Relaxed structures from a DFT study of SiH4 adsorbed on Mo(110) precovered with 10.7 O per nm²

They can include metastable forms and reference structures, such as a clean host or a free molecule. Learned potentials proposed many of the starting structures, and made any amorphous part.

A slab (H4Mo64O12Si), relaxed in rev-vdW-DF2 with the first 32 atoms held:
81
Lattice="10.9074 0 0 -3.6358 10.2836 0 0 0 25" pbc="T T F"
Mo 0 0 6
Mo 2.727 0 6
Mo 5.454 0 6
Mo 8.181 0 6
Mo -0.909 2.571 6
Mo 1.818 2.571 6
Mo 4.545 2.571 6
Mo 7.272 2.571 6
Mo -1.818 5.142 6
Mo 0.909 5.142 6
Mo 3.636 5.142 6
Mo 6.363 5.142 6
Mo -2.727 7.713 6
Mo 0 7.713 6
Mo 2.727 7.713 6
Mo 5.454 7.713 6
Mo 0.909 1.285 8.226
Mo 3.636 1.285 8.226
Mo 6.363 1.285 8.226
Mo 9.089 1.285 8.226
Mo 0 3.856 8.226
Mo 2.727 3.856 8.226
Mo 5.454 3.856 8.226
Mo 8.181 3.856 8.226
Mo -0.909 6.427 8.226
Mo 1.818 6.427 8.226
Mo 4.545 6.427 8.226
Mo 7.272 6.427 8.226
Mo -1.818 8.998 8.226
Mo 0.909 8.998 8.226
Mo 3.636 8.998 8.226
Mo 6.363 8.998 8.226
Mo 1.882 2.529 10.448
Mo 7.295 2.563 10.449
Mo -0.94 10.28 10.448
Mo 7.246 10.269 10.443
Mo 5.416 0.001 10.454
Mo 8.163 0.006 10.482
Mo -0.871 2.533 10.489
Mo 4.584 2.544 10.454
Mo -1.741 5.144 10.463
Mo 0.991 5.114 10.493
Mo 3.707 5.13 10.482
Mo 6.431 5.144 10.466
Mo -2.717 7.709 10.469
Mo 0.021 7.71 10.48
Mo 2.748 7.715 10.494
Mo 5.458 7.711 10.467
Mo 0.34 3.757 12.644
Mo -1.888 8.885 12.65
Mo 0.719 1.091 12.693
Mo 6.133 1.217 12.662
Mo 8.826 1.29 12.712
Mo 3.177 3.846 12.684
Mo 5.854 3.886 12.691
Mo 8.562 3.94 12.677
Mo -0.744 6.359 12.738
Mo 4.698 6.375 12.744
Mo 7.41 6.393 12.735
Mo 0.821 8.917 12.664
Mo 3.521 8.945 12.691
Mo 6.266 8.913 12.694
Mo 3.358 1.158 12.755
Mo 1.953 6.322 12.751
O 1.82 2.545 13.67
O 4.677 2.494 13.679
O 7.436 2.502 13.675
O 10.168 0.367 13.856
O 0.557 5.333 13.895
O 3.306 5.421 13.942
O 6.036 5.453 13.942
O 8.763 5.455 13.944
O -0.549 8.042 13.898
O 2.154 8.023 13.882
O 4.845 8.062 13.912
O 7.649 8.067 13.905
H 3.678 0.286 14.515
H 1.544 0.237 15.761
Si 2.992 0.543 15.887
H 3.266 1.949 16.27
H 0.069 9.838 16.739

A slab (H4Mo64O12Si), relaxed in rev-vdW-DF2 with the first 32 atoms held:
81
Lattice="10.9074 0 0 -3.6358 10.2836 0 0 0 25" pbc="T T F"
Mo 0 0 6
Mo 2.727 0 6
Mo 5.454 0 6
Mo 8.181 0 6
Mo -0.909 2.571 6
Mo 1.818 2.571 6
Mo 4.545 2.571 6
Mo 7.272 2.571 6
Mo -1.818 5.142 6
Mo 0.909 5.142 6
Mo 3.636 5.142 6
Mo 6.363 5.142 6
Mo -2.727 7.713 6
Mo 0 7.713 6
Mo 2.727 7.713 6
Mo 5.454 7.713 6
Mo 0.909 1.285 8.226
Mo 3.636 1.285 8.226
Mo 6.363 1.285 8.226
Mo 9.089 1.285 8.226
Mo 0 3.856 8.226
Mo 2.727 3.856 8.226
Mo 5.454 3.856 8.226
Mo 8.181 3.856 8.226
Mo -0.909 6.427 8.226
Mo 1.818 6.427 8.226
Mo 4.545 6.427 8.226
Mo 7.272 6.427 8.226
Mo -1.818 8.998 8.226
Mo 0.909 8.998 8.226
Mo 3.636 8.998 8.226
Mo 6.363 8.998 8.226
Mo 1.858 2.517 10.442
Mo -0.906 10.282 10.433
Mo 7.252 10.261 10.448
Mo 5.449 0.012 10.474
Mo -0.861 2.539 10.49
Mo 4.534 2.577 10.454
Mo 7.274 2.564 10.482
Mo -1.756 5.118 10.49
Mo 0.978 5.099 10.473
Mo 3.68 5.128 10.476
Mo 6.394 5.15 10.458
Mo -2.706 7.697 10.472
Mo 0.021 7.698 10.48
Mo 2.743 7.699 10.494
Mo 5.452 7.719 10.472
Mo 4.55 10.272 10.467
Mo 6.318 1.295 12.589
Mo 8.348 3.863 12.646
Mo -1.833 8.871 12.634
Mo 0.871 0.975 12.666
Mo 3.5 1.202 12.735
Mo 0.249 3.712 12.666
Mo 2.912 3.965 12.717
Mo 1.931 6.394 12.682
Mo 7.399 6.4 12.72
Mo 4.702 6.459 12.721
Mo 6.361 8.913 12.723
Mo 0.848 8.954 12.664
Mo 9.031 1.261 12.751
Mo 5.701 3.941 12.754
Mo -0.71 6.27 12.754
Mo 3.594 9.014 12.756
O 4.941 2.385 13.738
O 1.865 2.509 13.687
O 9.666 2.925 13.826
O 10.374 0.291 13.92
O 7.549 0.428 13.905
O 8.746 5.43 13.89
O 3.242 5.512 13.919
O 6.008 5.492 13.945
O -0.5 7.967 13.859
O 2.155 8.041 13.87
O 7.734 8.032 13.906
O 4.928 8.086 13.946
H 3.862 0.239 14.463
H 1.835 0.024 15.822
Si 3.26 0.433 15.888
H 3.451 1.852 16.275
H 0.461 9.777 16.679

A slab (H4Mo64O12Si), relaxed in rev-vdW-DF2 with the first 32 atoms held:
81
Lattice="10.9074 0 0 -3.6358 10.2836 0 0 0 25" pbc="T T F"
Mo 0 0 6
Mo 2.727 0 6
Mo 5.454 0 6
Mo 8.181 0 6
Mo -0.909 2.571 6
Mo 1.818 2.571 6
Mo 4.545 2.571 6
Mo 7.272 2.571 6
Mo -1.818 5.142 6
Mo 0.909 5.142 6
Mo 3.636 5.142 6
Mo 6.363 5.142 6
Mo -2.727 7.713 6
Mo 0 7.713 6
Mo 2.727 7.713 6
Mo 5.454 7.713 6
Mo 0.909 1.285 8.226
Mo 3.636 1.285 8.226
Mo 6.363 1.285 8.226
Mo 9.089 1.285 8.226
Mo 0 3.856 8.226
Mo 2.727 3.856 8.226
Mo 5.454 3.856 8.226
Mo 8.181 3.856 8.226
Mo -0.909 6.427 8.226
Mo 1.818 6.427 8.226
Mo 4.545 6.427 8.226
Mo 7.272 6.427 8.226
Mo -1.818 8.998 8.226
Mo 0.909 8.998 8.226
Mo 3.636 8.998 8.226
Mo 6.363 8.998 8.226
Mo 7.318 2.541 10.428
Mo 4.586 10.241 10.424
Mo 2.735 0.003 10.47
Mo -0.864 2.53 10.479
Mo 1.865 2.577 10.455
Mo 4.596 2.553 10.473
Mo 0.927 5.134 10.467
Mo 3.66 5.131 10.473
Mo 6.383 5.111 10.465
Mo 9.092 5.127 10.484
Mo -2.725 7.727 10.521
Mo -0.01 7.711 10.467
Mo 2.734 7.708 10.472
Mo 5.462 7.692 10.465
Mo -3.582 10.258 10.458
Mo 1.806 10.281 10.451
Mo 6.543 1.185 12.596
Mo 9.27 1.214 12.646
Mo 0.797 8.919 12.617
Mo 1.248 1.428 12.666
Mo 5.624 3.728 12.739
Mo 2.899 3.843 12.704
Mo 8.319 3.775 12.655
Mo 0.121 3.868 12.735
Mo 1.848 6.348 12.722
Mo 4.583 6.301 12.716
Mo 7.275 6.295 12.733
Mo -0.9 6.361 12.69
Mo 6.202 8.787 12.714
Mo 3.537 8.897 12.672
Mo 3.807 1.232 12.825
Mo -2.058 9.13 12.939
O 0.033 0.087 13.617
H 7.765 0.421 13.75
O 9.628 2.827 13.843
O -0.654 8.096 13.803
O 1.471 2.97 13.925
O 4.183 2.955 13.934
O 5.902 5.333 13.918
O 8.609 5.363 13.881
O 0.432 5.501 13.919
O 3.163 5.46 13.931
O 7.534 7.89 13.939
O 2.099 8.042 13.852
O 4.791 7.976 13.927
H 3.918 0.556 14.617
Si 5.493 0.855 14.935
H 2.169 9.858 15.632
H 5.421 1.956 15.936

A slab (H4Mo64O12Si), relaxed in rev-vdW-DF2 with the first 32 atoms held:
81
Lattice="10.9074 0 0 -3.6358 10.2836 0 0 0 25" pbc="T T F"
Mo 0 0 6
Mo 2.727 0 6
Mo 5.454 0 6
Mo 8.181 0 6
Mo -0.909 2.571 6
Mo 1.818 2.571 6
Mo 4.545 2.571 6
Mo 7.272 2.571 6
Mo -1.818 5.142 6
Mo 0.909 5.142 6
Mo 3.636 5.142 6
Mo 6.363 5.142 6
Mo -2.727 7.713 6
Mo 0 7.713 6
Mo 2.727 7.713 6
Mo 5.454 7.713 6
Mo 0.909 1.285 8.226
Mo 3.636 1.285 8.226
Mo 6.363 1.285 8.226
Mo 9.089 1.285 8.226
Mo 0 3.856 8.226
Mo 2.727 3.856 8.226
Mo 5.454 3.856 8.226
Mo 8.181 3.856 8.226
Mo -0.909 6.427 8.226
Mo 1.818 6.427 8.226
Mo 4.545 6.427 8.226
Mo 7.272 6.427 8.226
Mo -1.818 8.998 8.226
Mo 0.909 8.998 8.226
Mo 3.636 8.998 8.226
Mo 6.363 8.998 8.226
Mo 0.926 5.126 10.436
Mo 3.668 5.119 10.429
Mo 1.832 10.28 10.443
Mo 1.86 2.548 10.491
Mo 4.58 2.548 10.489
Mo -0.893 2.561 10.489
Mo 7.28 2.569 10.461
Mo -1.809 5.134 10.464
Mo 6.377 5.131 10.484
Mo -2.7 7.689 10.499
Mo 0.026 7.685 10.464
Mo 2.741 7.71 10.45
Mo 5.474 7.684 10.473
Mo -3.601 10.258 10.486
Mo -0.863 10.25 10.502
Mo 4.569 10.272 10.459
Mo 1.935 6.29 12.602
Mo 3.703 8.988 12.561
Mo 1.026 1.175 12.729
Mo 3.762 1.173 12.741
Mo 6.503 1.249 12.703
Mo 9.186 1.273 12.675
Mo 0.046 3.768 12.652
Mo 2.738 3.783 12.671
Mo 8.231 3.824 12.72
Mo -0.796 6.304 12.723
Mo 4.574 6.429 12.679
Mo 7.365 6.393 12.73
Mo -1.707 8.89 12.746
Mo 1.028 8.896 12.721
Mo 6.426 9.015 12.747
Mo 5.46 3.859 12.751
O 4.925 8.112 13.845
O 5.19 0.197 13.885
O 2.337 0.26 13.908
O 10.437 0.354 13.922
O 1.352 2.894 13.872
O 4.051 2.877 13.877
O 6.831 2.862 13.892
O 9.571 2.879 13.872
O 5.854 5.523 13.891
O 8.705 5.454 13.912
O -0.314 7.915 13.898
O 7.751 8.051 13.911
H 1.434 6.05 14.404
Si 2.307 6.761 15.53
H 2.337 8.247 15.485
H 3.66 6.163 15.655
H 1.412 6.294 16.627

A slab (H4Mo64O12Si), relaxed in rev-vdW-DF2 with the first 32 atoms held:
81
Lattice="10.9074 0 0 -3.6358 10.2836 0 0 0 25" pbc="T T F"
Mo 0 0 6
Mo 2.727 0 6
Mo 5.454 0 6
Mo 8.181 0 6
Mo -0.909 2.571 6
Mo 1.818 2.571 6
Mo 4.545 2.571 6
Mo 7.272 2.571 6
Mo -1.818 5.142 6
Mo 0.909 5.142 6
Mo 3.636 5.142 6
Mo 6.363 5.142 6
Mo -2.727 7.713 6
Mo 0 7.713 6
Mo 2.727 7.713 6
Mo 5.454 7.713 6
Mo 0.909 1.285 8.226
Mo 3.636 1.285 8.226
Mo 6.363 1.285 8.226
Mo 9.089 1.285 8.226
Mo 0 3.856 8.226
Mo 2.727 3.856 8.226
Mo 5.454 3.856 8.226
Mo 8.181 3.856 8.226
Mo -0.909 6.427 8.226
Mo 1.818 6.427 8.226
Mo 4.545 6.427 8.226
Mo 7.272 6.427 8.226
Mo -1.818 8.998 8.226
Mo 0.909 8.998 8.226
Mo 3.636 8.998 8.226
Mo 6.363 8.998 8.226
Mo 0.038 0.006 10.448
Mo 2.744 0.002 10.432
Mo -0.853 2.574 10.434
Mo 1.885 2.585 10.405
Mo 4.613 2.539 10.467
Mo 7.34 2.534 10.457
Mo -1.814 5.135 10.478
Mo 0.914 5.133 10.451
Mo 3.662 5.111 10.476
Mo 6.376 5.12 10.467
Mo -0.025 7.718 10.476
Mo 2.713 7.695 10.463
Mo 5.443 7.718 10.535
Mo 8.16 7.737 10.522
Mo 4.597 10.243 10.453
Mo 1.826 10.268 10.494
Mo 9.393 1.336 12.619
Mo 1.202 1.378 12.561
Mo 0.718 8.883 12.641
Mo 6.588 1.115 12.656
Mo 5.65 3.726 12.709
Mo 0.177 3.829 12.724
Mo 2.868 3.796 12.654
Mo 8.349 3.815 12.659
Mo -0.907 6.331 12.704
Mo 1.809 6.297 12.707
Mo 4.553 6.268 12.723
Mo 7.259 6.318 12.715
Mo 3.397 8.765 12.748
Mo 3.744 1.257 12.793
Mo -2.095 9.071 12.848
Mo 6.014 8.937 12.999
O 8.165 0.031 13.654
O 0.078 0.107 13.669
H 6.952 2.744 13.725
O -0.745 8.057 13.837
O 9.692 2.9 13.889
O 4.184 2.961 13.887
O 0.422 5.411 13.934
O 3.117 5.359 13.895
O 5.888 5.354 13.902
O 8.586 5.411 13.894
O 1.977 7.949 13.909
O 7.439 7.919 13.918
O 4.691 7.819 14.013
H 3.692 0.623 14.623
Si 5.283 0.73 14.923
H 1.873 9.722 15.632
H 5.351 1.855 15.898

A slab (H4Mo64O12Si), relaxed in rev-vdW-DF2 with the first 32 atoms held:
81
Lattice="10.9074 0 0 -3.6358 10.2836 0 0 0 25" pbc="T T F"
Mo 0 0 6
Mo 2.727 0 6
Mo 5.454 0 6
Mo 8.181 0 6
Mo -0.909 2.571 6
Mo 1.818 2.571 6
Mo 4.545 2.571 6
Mo 7.272 2.571 6
Mo -1.818 5.142 6
Mo 0.909 5.142 6
Mo 3.636 5.142 6
Mo 6.363 5.142 6
Mo -2.727 7.713 6
Mo 0 7.713 6
Mo 2.727 7.713 6
Mo 5.454 7.713 6
Mo 0.909 1.285 8.226
Mo 3.636 1.285 8.226
Mo 6.363 1.285 8.226
Mo 9.089 1.285 8.226
Mo 0 3.856 8.226
Mo 2.727 3.856 8.226
Mo 5.454 3.856 8.226
Mo 8.181 3.856 8.226
Mo -0.909 6.427 8.226
Mo 1.818 6.427 8.226
Mo 4.545 6.427 8.226
Mo 7.272 6.427 8.226
Mo -1.818 8.998 8.226
Mo 0.909 8.998 8.226
Mo 3.636 8.998 8.226
Mo 6.363 8.998 8.226
Mo 2.724 0 10.43
Mo 1.843 2.523 10.435
Mo 5.459 0.007 10.457
Mo -0.863 2.543 10.486
Mo 4.529 2.574 10.472
Mo 7.269 2.563 10.483
Mo -1.761 5.118 10.497
Mo 0.972 5.109 10.468
Mo 3.669 5.132 10.475
Mo 6.384 5.139 10.471
Mo -2.705 7.694 10.478
Mo 0.021 7.709 10.485
Mo 2.746 7.701 10.489
Mo 5.456 7.716 10.467
Mo 4.557 10.268 10.463
Mo 7.258 10.266 10.459
Mo 6.345 1.268 12.59
Mo -1.818 8.901 12.642
Mo 0.894 0.998 12.697
Mo 3.577 1.274 12.652
Mo 9.059 1.255 12.741
Mo 0.237 3.736 12.658
Mo 8.325 3.85 12.65
Mo 2.878 4.01 12.72
Mo 1.912 6.418 12.678
Mo 7.389 6.394 12.724
Mo 4.702 6.451 12.71
Mo 6.367 8.906 12.715
Mo 0.851 8.988 12.666
Mo 5.671 3.895 12.807
Mo -0.724 6.282 12.756
Mo 3.597 9.02 12.757
O 1.952 2.473 13.666
O 4.98 2.28 13.79
O 9.672 2.927 13.817
O -0.486 7.979 13.848
O 10.395 0.28 13.914
O 7.589 0.422 13.901
O 8.739 5.421 13.887
O 3.235 5.537 13.914
O 6 5.472 13.943
O 7.748 8.031 13.891
O 2.156 8.054 13.861
O 4.93 8.08 13.934
H 6.327 7.312 16.435
H 3.89 7.181 16.517
H 4.997 9.358 16.551
Si 5.089 7.934 16.983
H 5.14 7.883 18.474

A slab (H4Mo64O12Si), relaxed in rev-vdW-DF2 with the first 32 atoms held:
81
Lattice="10.9074 0 0 -3.6358 10.2836 0 0 0 25" pbc="T T F"
Mo 0 0 6
Mo 2.727 0 6
Mo 5.454 0 6
Mo 8.181 0 6
Mo -0.909 2.571 6
Mo 1.818 2.571 6
Mo 4.545 2.571 6
Mo 7.272 2.571 6
Mo -1.818 5.142 6
Mo 0.909 5.142 6
Mo 3.636 5.142 6
Mo 6.363 5.142 6
Mo -2.727 7.713 6
Mo 0 7.713 6
Mo 2.727 7.713 6
Mo 5.454 7.713 6
Mo 0.909 1.285 8.226
Mo 3.636 1.285 8.226
Mo 6.363 1.285 8.226
Mo 9.089 1.285 8.226
Mo 0 3.856 8.226
Mo 2.727 3.856 8.226
Mo 5.454 3.856 8.226
Mo 8.181 3.856 8.226
Mo -0.909 6.427 8.226
Mo 1.818 6.427 8.226
Mo 4.545 6.427 8.226
Mo 7.272 6.427 8.226
Mo -1.818 8.998 8.226
Mo 0.909 8.998 8.226
Mo 3.636 8.998 8.226
Mo 6.363 8.998 8.226
Mo 2.725 -0.001 10.429
Mo 1.842 2.522 10.434
Mo 5.457 0.006 10.459
Mo -0.863 2.544 10.487
Mo 4.528 2.571 10.476
Mo 7.266 2.564 10.485
Mo -1.762 5.117 10.496
Mo 0.972 5.11 10.469
Mo 3.67 5.132 10.477
Mo 6.384 5.141 10.47
Mo -2.704 7.695 10.478
Mo 0.021 7.708 10.485
Mo 2.747 7.701 10.489
Mo 5.456 7.717 10.469
Mo 4.556 10.268 10.464
Mo 7.257 10.266 10.458
Mo 6.345 1.27 12.591
Mo -1.82 8.899 12.643
Mo 0.896 0.997 12.691
Mo 3.577 1.274 12.655
Mo 9.058 1.258 12.744
Mo 0.235 3.732 12.659
Mo 8.324 3.849 12.651
Mo 2.877 4.013 12.723
Mo 1.912 6.42 12.677
Mo 7.387 6.394 12.721
Mo 4.702 6.456 12.714
Mo 6.367 8.909 12.717
Mo 0.852 8.988 12.667
Mo 5.665 3.894 12.809
Mo -0.722 6.282 12.754
Mo 3.599 9.022 12.76
O 1.939 2.485 13.666
O 4.98 2.277 13.794
O 9.669 2.927 13.82
O -0.487 7.98 13.848
O 10.395 0.285 13.913
O 7.591 0.426 13.904
O 8.739 5.424 13.885
O 3.234 5.541 13.916
O 6.001 5.471 13.945
O 7.746 8.029 13.893
O 2.157 8.056 13.862
O 4.932 8.083 13.939
H 8.027 4.021 16.59
H -0.796 5.272 16.647
H 7.983 6.457 16.687
Si 8.703 5.233 17.136
H 8.703 5.166 18.625

A slab (Mo64O12), relaxed in rev-vdW-DF2 with the first 32 atoms held:
76
Lattice="10.9074 0 0 -3.6358 10.2836 0 0 0 25" pbc="T T F"
Mo 0 0 6
Mo 2.727 0 6
Mo 5.454 0 6
Mo 8.181 0 6
Mo -0.909 2.571 6
Mo 1.818 2.571 6
Mo 4.545 2.571 6
Mo 7.272 2.571 6
Mo -1.818 5.142 6
Mo 0.909 5.142 6
Mo 3.636 5.142 6
Mo 6.363 5.142 6
Mo -2.727 7.713 6
Mo 0 7.713 6
Mo 2.727 7.713 6
Mo 5.454 7.713 6
Mo 0.909 1.285 8.226
Mo 3.636 1.285 8.226
Mo 6.363 1.285 8.226
Mo 9.089 1.285 8.226
Mo 0 3.856 8.226
Mo 2.727 3.856 8.226
Mo 5.454 3.856 8.226
Mo 8.181 3.856 8.226
Mo -0.909 6.427 8.226
Mo 1.818 6.427 8.226
Mo 4.545 6.427 8.226
Mo 7.272 6.427 8.226
Mo -1.818 8.998 8.226
Mo 0.909 8.998 8.226
Mo 3.636 8.998 8.226
Mo 6.363 8.998 8.226
Mo 5.456 0.005 10.441
Mo 3.672 5.117 10.426
Mo -0.888 2.556 10.487
Mo 1.858 2.554 10.497
Mo 4.576 2.555 10.485
Mo 7.276 2.57 10.458
Mo 0.928 5.141 10.453
Mo 6.371 5.132 10.479
Mo 9.086 5.137 10.459
Mo -2.703 7.685 10.489
Mo 0.014 7.692 10.452
Mo 2.724 7.709 10.467
Mo 5.471 7.685 10.476
Mo -3.587 10.248 10.496
Mo -0.862 10.255 10.493
Mo 4.573 10.272 10.455
Mo 1.883 6.337 12.573
Mo 3.696 9.01 12.555
Mo 1.044 1.174 12.739
Mo 3.755 1.203 12.728
Mo 6.522 1.283 12.693
Mo 9.188 1.264 12.671
Mo 0.025 3.766 12.653
Mo 2.721 3.807 12.673
Mo 8.216 3.803 12.71
Mo -0.838 6.247 12.733
Mo 4.552 6.439 12.672
Mo 7.351 6.388 12.722
Mo -1.714 8.892 12.734
Mo 6.431 8.999 12.749
Mo 5.442 3.875 12.756
Mo 1.078 8.962 12.762
O 0.501 7.346 13.808
O 4.912 8.127 13.833
O 2.364 0.222 13.902
O 5.196 0.239 13.887
O 10.446 0.346 13.913
O 1.331 2.88 13.864
O 4.04 2.895 13.875
O 6.813 2.879 13.901
O 9.554 2.866 13.871
O 8.684 5.441 13.917
O 5.84 5.536 13.884
O 7.79 8.044 13.902
